Relaxed structures from a DFT study of Mn at the Σ17 (410)[001] symmetric tilt grain boundary in fcc Cu

They can include metastable forms and reference structures, such as a clean host or a free molecule. Learned potentials proposed many of the starting structures, and made any amorphous part.

A periodic cell (Cu162Mn, net moment 4.4 μB), relaxed in r2SCAN with the first 27 atoms held:
163
Lattice="5.3635 -7.3714 0 5.3635 7.3714 0 0 0 23.923" pbc="T T T"
Cu 3.576 -4.219 0
Cu 7.151 -4.219 0
Cu 1.788 -2.368 0
Cu 5.363 -2.368 0
Cu 8.939 -2.368 0
Cu 3.576 -0.563 0
Cu 7.151 -0.563 0
Cu 5.363 3.152 0
Cu 5.363 6.808 0
Cu 5.363 -5.794 1.153
Cu 3.576 1.577 1.153
Cu 7.151 1.577 1.153
Cu 1.788 -0.205 1.53
Cu 5.363 -0.205 1.53
Cu 8.939 -0.205 1.53
Cu 3.576 -2.046 1.851
Cu 7.151 -2.046 1.851
Cu 5.363 5.325 1.851
Cu 3.576 -2.046 22.072
Cu 7.151 -2.046 22.072
Cu 5.363 5.325 22.072
Cu 1.788 -0.205 22.393
Cu 5.363 -0.205 22.393
Cu 8.939 -0.205 22.393
Cu 5.363 -5.794 22.77
Cu 3.576 1.577 22.77
Cu 7.151 1.577 22.77
Cu 5.364 -3.661 2.18
Cu 3.576 3.71 2.184
Cu 7.152 3.71 2.184
Cu 1.787 2.007 2.721
Cu 5.364 2.005 2.729
Cu 8.941 2.007 2.721
Cu 5.365 -7.183 3.192
Cu 3.579 0.188 3.197
Cu 7.15 0.188 3.198
Cu 1.796 -1.555 3.601
Cu 5.366 -1.556 3.603
Cu 8.936 -1.555 3.601
Cu 3.585 -3.256 4.008
Cu 7.146 -3.256 4.008
Cu 5.365 4.122 4.005
Cu 5.366 -4.971 4.415
Cu 3.572 2.4 4.413
Cu 7.16 2.4 4.413
Cu 1.789 0.648 4.869
Cu 5.367 0.639 4.883
Cu 8.943 0.648 4.87
Cu 3.589 -1.109 5.341
Cu 7.148 -1.109 5.342
Cu 5.368 6.267 5.322
Cu 7.174 4.537 5.749
Cu 5.369 -2.83 5.766
Cu 3.564 4.537 5.75
Cu 5.369 2.82 6.122
Cu 3.59 -4.551 6.162
Cu 7.147 -4.55 6.162
Cu 5.369 -6.276 6.579
Cu 3.574 1.086 6.571
Cu 7.165 1.087 6.572
Cu 1.791 -0.663 7.019
Cu 8.951 -0.663 7.02
Cu 5.372 -0.67 7.076
Cu 5.372 4.932 7.447
Cu 3.598 -2.413 7.527
Cu 7.146 -2.414 7.528
Cu 5.371 -4.112 7.929
Cu 3.577 3.234 7.893
Cu 7.166 3.234 7.894
Cu 5.37 1.577 8.241
Cu 1.792 1.533 8.306
Cu 8.951 1.533 8.307
Cu 3.556 -0.213 8.718
Cu 7.191 -0.213 8.718
Cu 5.373 7.156 8.706
Cu 1.736 -2.024 9.136
Cu 9.014 -2.026 9.139
Cu 5.373 -2.01 9.328
Cu 3.569 -3.751 9.739
Cu 7.177 -3.752 9.737
Cu 5.375 3.635 9.755
Cu 5.373 -5.376 10.05
Cu 3.585 2.019 10.071
Cu 7.163 2.019 10.072
Cu 5.375 0.337 10.242
Cu 1.783 0.207 10.401
Cu 8.967 0.204 10.402
Cu 3.375 -1.632 10.776
Cu 7.371 -1.633 10.773
Cu 5.379 5.795 10.801
Cu 5.375 -6.784 11.957
Mn 5.376 -3.537 11.959
Cu 5.373 -1.204 11.961
Cu 3.631 0.503 11.957
Cu 7.119 0.502 11.959
Cu 1.929 2.26 11.959
Cu 5.374 2.316 11.959
Cu 8.82 2.26 11.961
Cu 3.672 4.15 11.962
Cu 7.078 4.149 11.969
Cu 3.377 -1.632 13.148
Cu 7.373 -1.636 13.143
Cu 5.372 5.793 13.119
Cu 1.78 0.206 13.516
Cu 8.966 0.205 13.516
Cu 5.372 0.341 13.675
Cu 3.582 2.018 13.847
Cu 7.162 2.018 13.848
Cu 5.372 -5.378 13.866
Cu 3.568 -3.753 14.183
Cu 7.175 -3.754 14.182
Cu 5.371 3.632 14.167
Cu 5.374 -2.009 14.592
Cu 1.732 -2.026 14.782
Cu 9.01 -2.026 14.783
Cu 3.554 -0.213 15.202
Cu 7.189 -0.214 15.199
Cu 5.371 7.155 15.212
Cu 1.79 1.532 15.614
Cu 8.951 1.532 15.614
Cu 5.37 1.576 15.681
Cu 5.371 -4.115 15.989
Cu 3.574 3.232 16.027
Cu 7.165 3.233 16.026
Cu 3.596 -2.413 16.392
Cu 7.145 -2.413 16.394
Cu 5.369 4.932 16.473
Cu 5.37 -0.669 16.845
Cu 1.789 -0.663 16.901
Cu 8.949 -0.662 16.901
Cu 5.369 -6.277 17.341
Cu 3.572 1.085 17.349
Cu 7.165 1.085 17.348
Cu 3.59 -4.551 17.759
Cu 7.146 -4.551 17.759
Cu 5.368 2.821 17.798
Cu 5.367 -2.83 18.154
Cu 3.563 4.537 18.171
Cu 7.172 4.537 18.171
Cu 3.588 -1.107 18.579
Cu 7.147 -1.107 18.58
Cu 5.367 6.268 18.599
Cu 5.367 0.639 19.037
Cu 1.789 0.647 19.052
Cu 8.944 0.646 19.051
Cu 5.365 -4.971 19.506
Cu 3.572 2.4 19.508
Cu 7.16 2.4 19.508
Cu 3.584 -3.255 19.914
Cu 7.146 -3.255 19.913
Cu 5.365 4.123 19.917
Cu 1.795 -1.554 20.319
Cu 5.365 -1.555 20.317
Cu 8.935 -1.554 20.32
Cu 5.364 -7.183 20.731
Cu 3.579 0.188 20.725
Cu 7.15 0.188 20.725
Cu 1.788 2.008 21.202
Cu 5.365 2.005 21.194
Cu 8.941 2.007 21.201
Cu 5.364 -3.66 21.741
Cu 3.576 3.711 21.736
Cu 7.152 3.711 21.737

A periodic cell (Cu161Mn, net moment 4.2 μB), relaxed in r2SCAN with the first 27 atoms held:
162
Lattice="5.3635 -7.3714 0 5.3635 7.3714 0 0 0 23.923" pbc="T T T"
Cu 3.576 -4.219 0
Cu 7.151 -4.219 0
Cu 1.788 -2.368 0
Cu 5.363 -2.368 0
Cu 8.939 -2.368 0
Cu 3.576 -0.563 0
Cu 7.151 -0.563 0
Cu 5.363 3.152 0
Cu 5.363 6.808 0
Cu 5.363 -5.794 1.153
Cu 3.576 1.577 1.153
Cu 7.151 1.577 1.153
Cu 1.788 -0.205 1.53
Cu 5.363 -0.205 1.53
Cu 8.939 -0.205 1.53
Cu 3.576 -2.046 1.851
Cu 7.151 -2.046 1.851
Cu 5.363 5.325 1.851
Cu 3.576 -2.046 22.072
Cu 7.151 -2.046 22.072
Cu 5.363 5.325 22.072
Cu 1.788 -0.205 22.393
Cu 5.363 -0.205 22.393
Cu 8.939 -0.205 22.393
Cu 5.363 -5.794 22.77
Cu 3.576 1.577 22.77
Cu 7.151 1.577 22.77
Cu 5.364 -3.662 2.19
Cu 3.576 3.71 2.191
Cu 7.151 3.71 2.191
Cu 1.788 2.005 2.732
Cu 5.364 2.006 2.73
Cu 8.94 2.005 2.732
Cu 5.365 -7.18 3.202
Cu 3.576 0.191 3.201
Cu 7.153 0.191 3.201
Cu 1.789 -1.552 3.607
Cu 5.366 -1.552 3.606
Cu 8.943 -1.552 3.607
Cu 3.576 -3.253 4.017
Cu 7.155 -3.253 4.017
Cu 5.365 4.119 4.019
Cu 5.366 -4.971 4.43
Cu 3.579 2.402 4.428
Cu 7.153 2.402 4.428
Cu 1.791 0.648 4.889
Cu 5.367 0.648 4.884
Cu 8.942 0.649 4.888
Cu 3.577 -1.102 5.343
Cu 7.16 -1.102 5.343
Cu 5.368 6.272 5.346
Cu 5.369 -2.828 5.758
Cu 3.583 4.545 5.769
Cu 7.154 4.545 5.768
Cu 3.578 -4.549 6.17
Cu 7.16 -4.549 6.17
Cu 5.369 2.822 6.173
Cu 5.369 -6.277 6.601
Cu 3.584 1.094 6.596
Cu 7.154 1.094 6.596
Cu 5.371 -0.663 7.042
Cu 1.794 -0.653 7.061
Cu 8.948 -0.653 7.061
Cu 3.584 -2.411 7.51
Cu 7.16 -2.412 7.51
Cu 5.372 4.968 7.516
Cu 5.372 -4.117 7.907
Cu 3.589 3.247 7.923
Cu 7.155 3.247 7.923
Cu 5.371 1.537 8.334
Cu 1.801 1.554 8.326
Cu 8.941 1.554 8.326
Cu 3.605 -0.206 8.733
Cu 7.14 -0.206 8.732
Cu 5.373 7.181 8.76
Cu 1.803 -2.012 9.213
Cu 5.374 -2.018 9.217
Cu 8.945 -2.012 9.213
Cu 5.373 3.642 9.741
Cu 3.574 -3.712 9.751
Cu 7.173 -3.711 9.752
Cu 5.374 -5.3 10.074
Cu 3.592 2.038 10.098
Cu 7.154 2.038 10.098
Cu 1.83 0.204 10.383
Cu 5.374 0.198 10.432
Cu 8.918 0.205 10.382
Cu 3.591 -1.583 10.806
Cu 7.158 -1.581 10.805
Cu 5.375 5.76 10.794
Mn 5.373 -6.811 11.962
Cu 5.372 -3.168 11.969
Cu 3.575 0.56 11.958
Cu 7.172 0.56 11.958
Cu 1.817 2.389 11.959
Cu 5.373 2.366 11.96
Cu 8.927 2.389 11.96
Cu 3.596 4.23 11.957
Cu 7.147 4.229 11.961
Cu 3.588 -1.584 13.115
Cu 7.158 -1.584 13.115
Cu 5.372 5.755 13.123
Cu 1.829 0.206 13.537
Cu 5.373 0.197 13.484
Cu 8.914 0.206 13.537
Cu 5.371 -5.3 13.848
Cu 3.591 2.037 13.82
Cu 7.152 2.037 13.82
Cu 3.57 -3.714 14.17
Cu 7.172 -3.714 14.17
Cu 5.371 3.64 14.181
Cu 1.799 -2.013 14.707
Cu 5.371 -2.02 14.702
Cu 8.944 -2.013 14.708
Cu 3.603 -0.207 15.188
Cu 7.138 -0.207 15.188
Cu 5.371 7.179 15.157
Cu 5.37 1.535 15.586
Cu 1.801 1.552 15.597
Cu 8.94 1.552 15.597
Cu 5.37 -4.119 16.014
Cu 3.588 3.245 15.996
Cu 7.153 3.245 15.996
Cu 3.582 -2.412 16.41
Cu 7.158 -2.412 16.41
Cu 5.37 4.968 16.406
Cu 1.792 -0.654 16.86
Cu 5.369 -0.664 16.88
Cu 8.946 -0.653 16.86
Cu 5.369 -6.28 17.32
Cu 3.583 1.093 17.325
Cu 7.153 1.092 17.325
Cu 5.369 2.821 17.748
Cu 3.577 -4.55 17.752
Cu 7.159 -4.549 17.752
Cu 5.367 -2.829 18.163
Cu 3.582 4.544 18.152
Cu 7.153 4.544 18.152
Cu 3.575 -1.101 18.578
Cu 7.159 -1.101 18.578
Cu 5.367 6.273 18.575
Cu 1.791 0.647 19.033
Cu 5.366 0.647 19.037
Cu 8.942 0.647 19.033
Cu 5.366 -4.972 19.492
Cu 3.578 2.402 19.494
Cu 7.153 2.401 19.494
Cu 3.576 -3.252 19.905
Cu 7.154 -3.252 19.905
Cu 5.365 4.12 19.903
Cu 1.787 -1.552 20.314
Cu 5.365 -1.552 20.315
Cu 8.942 -1.552 20.313
Cu 5.364 -7.18 20.721
Cu 3.576 0.191 20.722
Cu 7.153 0.191 20.722
Cu 1.788 2.006 21.191
Cu 5.364 2.006 21.192
Cu 8.94 2.006 21.191
Cu 5.364 -3.661 21.73
Cu 3.576 3.711 21.731
Cu 7.151 3.711 21.731

A slab (Cu161Mn, net moment 4.2 μB), relaxed in r2SCAN with the first 27 atoms held:
162
Lattice="5.3635 -7.3714 0 5.3635 7.3714 0 0 0 35.94" pbc="T T F"
Cu 3.577 -2.036 16.774
Cu 7.152 -2.036 16.774
Cu 5.364 5.335 16.774
Cu 1.789 -0.191 17.088
Cu 5.364 -0.191 17.088
Cu 8.94 -0.191 17.088
Cu 5.364 -5.777 17.466
Cu 3.577 1.594 17.466
Cu 7.152 1.594 17.466
Cu 3.577 -4.198 18.611
Cu 7.152 -4.198 18.611
Cu 1.789 -2.352 18.621
Cu 5.364 -2.352 18.621
Cu 8.94 -2.352 18.621
Cu 3.577 -0.542 18.62
Cu 7.152 -0.542 18.62
Cu 5.364 3.173 18.611
Cu 5.364 6.829 18.62
Cu 5.364 -5.769 19.77
Cu 3.577 1.602 19.77
Cu 7.152 1.602 19.77
Cu 1.789 -0.186 20.148
Cu 5.364 -0.186 20.148
Cu 8.94 -0.186 20.148
Cu 3.577 -2.028 20.471
Cu 7.152 -2.028 20.471
Cu 5.364 5.343 20.471
Cu 5.374 -6.642 6.407
Cu 3.615 0.715 6.453
Cu 7.131 0.713 6.453
Cu 1.837 2.427 6.798
Cu 8.91 2.425 6.798
Cu 5.375 2.419 6.853
Cu 5.372 -3.225 7.199
Cu 3.604 4.154 7.247
Cu 7.144 4.153 7.247
Cu 3.593 -1.518 7.601
Cu 7.155 -1.519 7.601
Cu 5.375 5.882 7.614
Cu 1.819 0.182 7.997
Cu 5.373 0.192 8.033
Cu 8.929 0.18 7.996
Mn 5.373 -5.391 8.491
Cu 3.583 1.983 8.515
Cu 7.165 1.981 8.515
Cu 3.565 -3.623 8.93
Cu 7.181 -3.622 8.93
Cu 5.375 3.739 8.942
Cu 1.794 -1.902 9.366
Cu 5.374 -1.926 9.352
Cu 8.955 -1.902 9.366
Cu 3.591 -0.197 9.798
Cu 7.157 -0.198 9.798
Cu 5.375 7.171 9.814
Cu 5.373 1.537 10.238
Cu 1.82 1.534 10.251
Cu 8.927 1.533 10.251
Cu 5.374 -4.088 10.688
Cu 3.591 3.274 10.674
Cu 7.157 3.274 10.674
Cu 3.584 -2.368 11.107
Cu 7.162 -2.368 11.107
Cu 5.373 4.998 11.115
Cu 1.8 -0.636 11.546
Cu 5.372 -0.639 11.538
Cu 8.944 -0.636 11.545
Cu 5.371 -6.266 11.982
Cu 3.592 1.099 11.995
Cu 7.148 1.099 11.994
Cu 3.579 -4.539 12.421
Cu 7.162 -4.539 12.421
Cu 5.37 2.829 12.422
Cu 3.582 4.56 12.842
Cu 7.157 4.559 12.842
Cu 5.369 -2.808 12.85
Cu 3.581 -1.082 13.273
Cu 7.155 -1.082 13.273
Cu 5.368 6.293 13.272
Cu 1.792 0.664 13.715
Cu 5.368 0.659 13.723
Cu 8.943 0.664 13.714
Cu 5.368 -4.96 14.169
Cu 3.581 2.412 14.172
Cu 7.154 2.412 14.172
Cu 3.578 -3.241 14.591
Cu 7.155 -3.241 14.591
Cu 5.367 4.132 14.59
Cu 1.791 -1.538 15.007
Cu 5.366 -1.538 15.011
Cu 8.942 -1.537 15.007
Cu 5.366 -7.164 15.416
Cu 3.577 0.206 15.417
Cu 7.155 0.206 15.417
Cu 1.79 2.018 15.878
Cu 5.365 2.019 15.879
Cu 8.941 2.018 15.878
Cu 5.365 -3.649 16.42
Cu 3.577 3.723 16.42
Cu 7.153 3.723 16.421
Cu 5.364 -3.642 20.822
Cu 3.576 3.729 20.821
Cu 7.152 3.73 20.821
Cu 1.789 2.025 21.356
Cu 5.365 2.025 21.356
Cu 8.941 2.025 21.355
Cu 5.365 -7.158 21.819
Cu 3.577 0.213 21.819
Cu 7.153 0.213 21.819
Cu 1.789 -1.532 22.236
Cu 5.365 -1.532 22.236
Cu 8.94 -1.532 22.236
Cu 3.577 -3.233 22.648
Cu 7.152 -3.233 22.648
Cu 5.364 4.138 22.648
Cu 5.365 -4.951 23.064
Cu 3.577 2.421 23.063
Cu 7.153 2.421 23.063
Cu 1.791 0.673 23.515
Cu 5.366 0.673 23.514
Cu 8.942 0.674 23.515
Cu 3.58 -1.072 23.967
Cu 7.155 -1.072 23.967
Cu 5.367 6.3 23.968
Cu 5.368 -2.804 24.403
Cu 3.581 4.567 24.403
Cu 7.156 4.567 24.404
Cu 3.582 -4.525 24.816
Cu 7.157 -4.525 24.816
Cu 5.369 2.846 24.816
Cu 5.37 -6.253 25.243
Cu 3.582 1.119 25.243
Cu 7.157 1.119 25.243
Cu 1.794 -0.624 25.692
Cu 5.37 -0.624 25.691
Cu 8.946 -0.624 25.692
Cu 3.582 -2.36 26.141
Cu 7.158 -2.36 26.14
Cu 5.37 5.011 26.14
Cu 5.37 -4.079 26.573
Cu 3.583 3.292 26.573
Cu 7.158 3.293 26.573
Cu 1.794 1.574 26.981
Cu 5.369 1.575 26.981
Cu 8.945 1.574 26.981
Cu 3.582 -0.177 27.397
Cu 7.157 -0.177 27.397
Cu 5.37 7.194 27.397
Cu 1.794 -1.97 27.903
Cu 5.369 -1.97 27.903
Cu 8.945 -1.97 27.903
Cu 3.582 -3.678 28.323
Cu 7.158 -3.678 28.323
Cu 5.37 3.693 28.323
Cu 5.369 -5.403 28.679
Cu 3.581 1.969 28.679
Cu 7.157 1.969 28.679
Cu 1.794 0.255 29.068
Cu 5.37 0.255 29.068
Cu 8.946 0.255 29.068
Cu 3.582 -1.431 29.456
Cu 7.157 -1.431 29.456
Cu 5.37 5.94 29.456

A slab (Cu161Mn, net moment 4.2 μB), relaxed in r2SCAN with the first 27 atoms held:
162
Lattice="5.3635 -7.3714 0 5.3635 7.3714 0 0 0 35.94" pbc="T T F"
Cu 3.577 -2.036 16.774
Cu 7.152 -2.036 16.774
Cu 5.364 5.335 16.774
Cu 1.789 -0.191 17.088
Cu 5.364 -0.191 17.088
Cu 8.94 -0.191 17.088
Cu 5.364 -5.777 17.466
Cu 3.577 1.594 17.466
Cu 7.152 1.594 17.466
Cu 3.577 -4.198 18.611
Cu 7.152 -4.198 18.611
Cu 1.789 -2.352 18.621
Cu 5.364 -2.352 18.621
Cu 8.94 -2.352 18.621
Cu 3.577 -0.542 18.62
Cu 7.152 -0.542 18.62
Cu 5.364 3.173 18.611
Cu 5.364 6.829 18.62
Cu 5.364 -5.769 19.77
Cu 3.577 1.602 19.77
Cu 7.152 1.602 19.77
Cu 1.789 -0.186 20.148
Cu 5.364 -0.186 20.148
Cu 8.94 -0.186 20.148
Cu 3.577 -2.028 20.471
Cu 7.152 -2.028 20.471
Cu 5.364 5.343 20.471
Cu 3.575 0.734 6.443
Cu 7.172 0.735 6.443
Cu 5.375 -6.634 6.458
Cu 1.809 2.414 6.839
Cu 5.373 2.422 6.825
Cu 8.94 2.414 6.838
Cu 5.374 -3.249 7.196
Cu 3.601 4.129 7.236
Cu 7.146 4.128 7.236
Cu 3.56 -1.511 7.566
Cu 7.189 -1.509 7.566
Cu 5.375 5.866 7.607
Cu 1.794 0.204 8.021
Cu 5.374 0.205 7.982
Cu 8.954 0.205 8.02
Cu 5.375 -5.377 8.515
Cu 3.599 1.973 8.512
Cu 7.149 1.973 8.512
Cu 3.561 -3.654 8.924
Cu 7.189 -3.653 8.925
Cu 5.373 3.732 8.934
Mn 5.374 -1.919 9.339
Cu 1.8 -1.911 9.353
Cu 8.949 -1.908 9.352
Cu 3.565 -0.175 9.802
Cu 7.182 -0.174 9.803
Cu 5.375 7.185 9.798
Cu 1.793 1.544 10.239
Cu 5.373 1.522 10.232
Cu 8.954 1.544 10.239
Cu 5.375 -4.114 10.683
Cu 3.595 3.265 10.67
Cu 7.152 3.265 10.67
Cu 3.562 -2.372 11.116
Cu 7.185 -2.371 11.117
Cu 5.372 5.003 11.102
Cu 1.789 -0.632 11.543
Cu 8.954 -0.632 11.542
Cu 5.372 -0.626 11.561
Cu 5.37 -6.275 11.995
Cu 3.581 1.102 11.992
Cu 7.161 1.103 11.992
Cu 3.579 -4.541 12.42
Cu 7.162 -4.542 12.42
Cu 5.37 2.826 12.416
Cu 5.37 -2.812 12.833
Cu 3.591 4.555 12.846
Cu 7.146 4.555 12.845
Cu 3.576 -1.081 13.275
Cu 7.161 -1.081 13.275
Cu 5.368 6.287 13.276
Cu 1.791 0.663 13.717
Cu 5.368 0.667 13.727
Cu 8.944 0.663 13.718
Cu 5.367 -4.957 14.17
Cu 3.58 2.411 14.174
Cu 7.155 2.411 14.173
Cu 3.579 -3.24 14.587
Cu 7.154 -3.24 14.588
Cu 5.366 4.127 14.596
Cu 1.79 -1.538 15.008
Cu 5.366 -1.539 15.005
Cu 8.943 -1.538 15.008
Cu 5.366 -7.164 15.417
Cu 3.577 0.206 15.418
Cu 7.155 0.206 15.418
Cu 1.789 2.018 15.879
Cu 5.365 2.02 15.885
Cu 8.941 2.019 15.879
Cu 5.365 -3.648 16.419
Cu 3.575 3.723 16.421
Cu 7.154 3.723 16.421
Cu 5.364 -3.642 20.821
Cu 3.577 3.729 20.821
Cu 7.152 3.73 20.821
Cu 1.789 2.025 21.355
Cu 5.365 2.025 21.356
Cu 8.941 2.025 21.355
Cu 5.365 -7.158 21.819
Cu 3.577 0.213 21.819
Cu 7.153 0.213 21.819
Cu 1.789 -1.532 22.236
Cu 5.365 -1.532 22.236
Cu 8.94 -1.532 22.236
Cu 3.577 -3.234 22.648
Cu 7.152 -3.234 22.648
Cu 5.364 4.138 22.648
Cu 5.365 -4.951 23.064
Cu 3.577 2.421 23.064
Cu 7.153 2.421 23.064
Cu 1.791 0.673 23.514
Cu 5.366 0.673 23.514
Cu 8.942 0.673 23.514
Cu 3.579 -1.072 23.967
Cu 7.155 -1.072 23.967
Cu 5.367 6.299 23.967
Cu 5.368 -2.804 24.403
Cu 3.581 4.567 24.403
Cu 7.156 4.567 24.403
Cu 3.582 -4.525 24.816
Cu 7.157 -4.525 24.816
Cu 5.37 2.846 24.816
Cu 5.37 -6.253 25.243
Cu 3.582 1.118 25.243
Cu 7.158 1.119 25.243
Cu 1.794 -0.625 25.691
Cu 5.37 -0.624 25.692
Cu 8.946 -0.625 25.691
Cu 3.583 -2.361 26.14
Cu 7.158 -2.361 26.14
Cu 5.37 5.011 26.14
Cu 5.37 -4.079 26.573
Cu 3.583 3.292 26.573
Cu 7.158 3.292 26.573
Cu 1.794 1.574 26.98
Cu 5.37 1.574 26.98
Cu 8.945 1.574 26.98
Cu 3.582 -0.177 27.397
Cu 7.158 -0.177 27.397
Cu 5.37 7.194 27.397
Cu 1.794 -1.97 27.903
Cu 5.369 -1.97 27.903
Cu 8.945 -1.97 27.903
Cu 3.582 -3.679 28.322
Cu 7.158 -3.679 28.323
Cu 5.37 3.693 28.323
Cu 5.369 -5.403 28.678
Cu 3.582 1.969 28.679
Cu 7.157 1.969 28.679
Cu 1.794 0.255 29.068
Cu 5.37 0.255 29.067
Cu 8.946 0.255 29.067
Cu 3.582 -1.432 29.456
Cu 7.157 -1.432 29.455
Cu 5.37 5.94 29.456

A slab (Cu161Mn, net moment 4.3 μB), relaxed in r2SCAN with the first 27 atoms held:
162
Lattice="5.3635 -7.3714 0 5.3635 7.3714 0 0 0 35.94" pbc="T T F"
Cu 3.577 -2.036 16.774
Cu 7.152 -2.036 16.774
Cu 5.364 5.335 16.774
Cu 1.789 -0.191 17.088
Cu 5.364 -0.191 17.088
Cu 8.94 -0.191 17.088
Cu 5.364 -5.777 17.466
Cu 3.577 1.594 17.466
Cu 7.152 1.594 17.466
Cu 3.577 -4.198 18.611
Cu 7.152 -4.198 18.611
Cu 1.789 -2.352 18.621
Cu 5.364 -2.352 18.621
Cu 8.94 -2.352 18.621
Cu 3.577 -0.542 18.62
Cu 7.152 -0.542 18.62
Cu 5.364 3.173 18.611
Cu 5.364 6.829 18.62
Cu 5.364 -5.769 19.77
Cu 3.577 1.602 19.77
Cu 7.152 1.602 19.77
Cu 1.789 -0.186 20.148
Cu 5.364 -0.186 20.148
Cu 8.94 -0.186 20.148
Cu 3.577 -2.028 20.471
Cu 7.152 -2.028 20.471
Cu 5.364 5.343 20.471
Cu 5.361 -6.658 6.448
Cu 3.6 0.713 6.449
Cu 7.161 0.746 6.438
Cu 1.799 2.404 6.795
Cu 5.381 2.41 6.841
Cu 8.943 2.408 6.841
Cu 5.35 -3.229 7.202
Cu 3.609 4.145 7.202
Cu 7.162 4.133 7.246
Cu 3.575 -1.504 7.608
Cu 7.161 -1.498 7.562
Cu 5.386 5.868 7.608
Cu 1.799 0.205 8.012
Cu 5.383 0.188 8.012
Cu 8.94 0.186 8.011
Cu 5.356 -5.409 8.504
Cu 3.605 1.964 8.505
Cu 7.161 1.976 8.516
Cu 3.59 -3.64 8.933
Mn 7.162 -3.638 8.92
Cu 5.37 3.734 8.933
Cu 1.8 -1.911 9.36
Cu 5.351 -1.895 9.357
Cu 8.972 -1.894 9.359
Cu 3.579 -0.186 9.803
Cu 7.161 -0.206 9.791
Cu 5.381 7.185 9.802
Cu 1.799 1.522 10.245
Cu 5.38 1.528 10.235
Cu 8.942 1.527 10.235
Cu 5.351 -4.105 10.684
Cu 3.609 3.267 10.685
Cu 7.161 3.268 10.669
Cu 3.579 -2.368 11.107
Cu 7.161 -2.357 11.126
Cu 5.379 5.004 11.107
Cu 1.796 -0.642 11.549
Cu 5.369 -0.635 11.544
Cu 8.95 -0.635 11.544
Cu 5.367 -6.273 11.989
Cu 3.586 1.099 11.989
Cu 7.158 1.095 11.985
Cu 3.572 -4.545 12.423
Cu 7.158 -4.54 12.41
Cu 5.38 2.827 12.424
Cu 5.365 -2.812 12.844
Cu 3.586 4.558 12.844
Cu 7.157 4.554 12.843
Cu 3.579 -1.082 13.274
Cu 7.156 -1.078 13.283
Cu 5.37 6.29 13.275
Cu 1.792 0.665 13.714
Cu 5.368 0.661 13.716
Cu 8.943 0.662 13.716
Cu 5.368 -4.96 14.168
Cu 3.579 2.411 14.169
Cu 7.155 2.407 14.178
Cu 3.577 -3.241 14.59
Cu 7.154 -3.242 14.587
Cu 5.368 4.13 14.591
Cu 1.791 -1.538 15.008
Cu 5.365 -1.539 15.008
Cu 8.943 -1.539 15.008
Cu 5.366 -7.164 15.416
Cu 3.578 0.207 15.417
Cu 7.154 0.206 15.421
Cu 1.79 2.018 15.878
Cu 5.364 2.017 15.879
Cu 8.943 2.017 15.88
Cu 5.365 -3.649 16.419
Cu 3.577 3.722 16.419
Cu 7.153 3.723 16.421
Cu 5.364 -3.642 20.821
Cu 3.576 3.729 20.821
Cu 7.152 3.73 20.821
Cu 1.789 2.025 21.355
Cu 5.365 2.025 21.356
Cu 8.94 2.025 21.355
Cu 5.365 -7.158 21.819
Cu 3.577 0.213 21.819
Cu 7.153 0.213 21.819
Cu 1.789 -1.532 22.236
Cu 5.365 -1.532 22.236
Cu 8.94 -1.532 22.236
Cu 3.577 -3.234 22.648
Cu 7.152 -3.233 22.648
Cu 5.364 4.138 22.648
Cu 5.365 -4.95 23.063
Cu 3.577 2.421 23.063
Cu 7.153 2.421 23.064
Cu 1.791 0.673 23.514
Cu 5.366 0.673 23.514
Cu 8.942 0.673 23.514
Cu 3.58 -1.072 23.967
Cu 7.155 -1.072 23.967
Cu 5.367 6.299 23.967
Cu 5.369 -2.804 24.403
Cu 3.581 4.567 24.403
Cu 7.156 4.567 24.403
Cu 3.582 -4.525 24.816
Cu 7.157 -4.525 24.816
Cu 5.369 2.846 24.816
Cu 5.37 -6.253 25.243
Cu 3.582 1.119 25.243
Cu 7.157 1.119 25.243
Cu 1.794 -0.624 25.691
Cu 5.37 -0.624 25.692
Cu 8.946 -0.624 25.691
Cu 3.583 -2.36 26.14
Cu 7.158 -2.36 26.14
Cu 5.37 5.011 26.14
Cu 5.371 -4.079 26.573
Cu 3.583 3.293 26.573
Cu 7.158 3.293 26.573
Cu 1.794 1.574 26.981
Cu 5.369 1.574 26.981
Cu 8.945 1.575 26.981
Cu 3.582 -0.177 27.397
Cu 7.158 -0.177 27.397
Cu 5.37 7.194 27.397
Cu 1.794 -1.97 27.903
Cu 5.369 -1.97 27.903
Cu 8.945 -1.97 27.903
Cu 3.582 -3.678 28.323
Cu 7.158 -3.678 28.323
Cu 5.37 3.693 28.323
Cu 5.369 -5.403 28.679
Cu 3.581 1.969 28.679
Cu 7.157 1.969 28.678
Cu 1.794 0.255 29.068
Cu 5.37 0.255 29.068
Cu 8.946 0.255 29.068
Cu 3.582 -1.431 29.456
Cu 7.157 -1.431 29.456
Cu 5.369 5.94 29.456
